Computed properties of Ba2SrLu2O5Te (I4/mmm)

Ba2SrLu2O5Te was derived from Sr3Sc2O5Te (P4/mmm; itself a constructed crystal) by replacing Sc by Lu, then replacing 66.7% of the Sr by Ba in an ordered pattern.

VASP relaxed the cell in HSE06, with PBE PAW potentials (O, Sr_sv, Te_GW, Ba_sv_GW, Lu), a 520 eV cutoff, Gaussian smearing of 0.02 eV, 25% exact exchange screened at 0.2 1/Å, and energies, forces and stresses corrected to twice the k-points along each axis by r2SCAN's change. A copy was also relaxed with r2SCAN (VASP) and the machine-learned potential MACE-MPA-0.

Computing times, on virtual CPUs of a shared Intel Xeon server
Method | k-points | One run
HSE06 (VASP) | 2×2×2 | 17 min on 16 CPUs
r2SCAN (VASP) | 3×3×3 | 4.2 min on 12 CPUs
mBJ (VASP) | 3×3×3 | 11 min on 4 CPUs
DD-PBE0 (VASP) | 2×2×2 | 7.3 min on 16 CPUs
MACE-MPA-0 | n/a | under 1 s on 1 CPU
One run is the wall time to compute the 22-atom cell from scratch, at fixed geometry with those k-points, plus any analysis of its bands, orbitals and charges, which differs between methods. One run of DD-PBE0 (VASP) leaves out the run for its permittivity. Semilocal runs correct the energies, forces and stresses of HSE06 (VASP) for a coarse k-mesh, and a single run's time leaves them out.

Spin-orbit coupling is left out of the properties listed below, though the crystal holds Te. The HSE06 k-mesh is coarse, which can put its gap about 0.1 eV off.

Property | HSE06 | r2SCAN | MACE-MPA-0
Band gap (eV) | 3.25 | 2.80 | n/a
Formation energy (eV/atom) | −3.044 | −3.219 | −3.052
Volume per atom (Å³) | 19.88 | 19.83 | 20.21
Bulk modulus (GPa) | n/a | n/a | 69
Harmonic-mean electron mass (m_e) | n/a | 0.485 | n/a

At 0 K, MACE-MPA-0 finds it unstable, with imaginary vibration at the zone centre (down to 35i cm⁻¹). Its HSE06 energy of mixing from Sr3Lu2O5Te and Ba3Lu2O5Te in the P4/mmm structure is −17 meV/atom.

data_Ba2SrLu2O5Te
_symmetry_space_group_name_H-M 'I4/mmm'
_symmetry_Int_Tables_number 139
_cell_length_a 6.148
_cell_length_b 6.148
_cell_length_c 23.139
_cell_angle_alpha 90
_cell_angle_beta 90
_cell_angle_gamma 90
loop_
_atom_site_label
_atom_site_fract_x
_atom_site_fract_y
_atom_site_fract_z
O1 0 0.5 0
O2 0.2533 0.2533 0.1017
Lu1 0 0.5 0.0906
Ba1 0 0 0
Ba2 0 0 0.5
Ba3 0 0 0.1715
Sr1 0 0 0.3373
Te1 0 0.5 0.25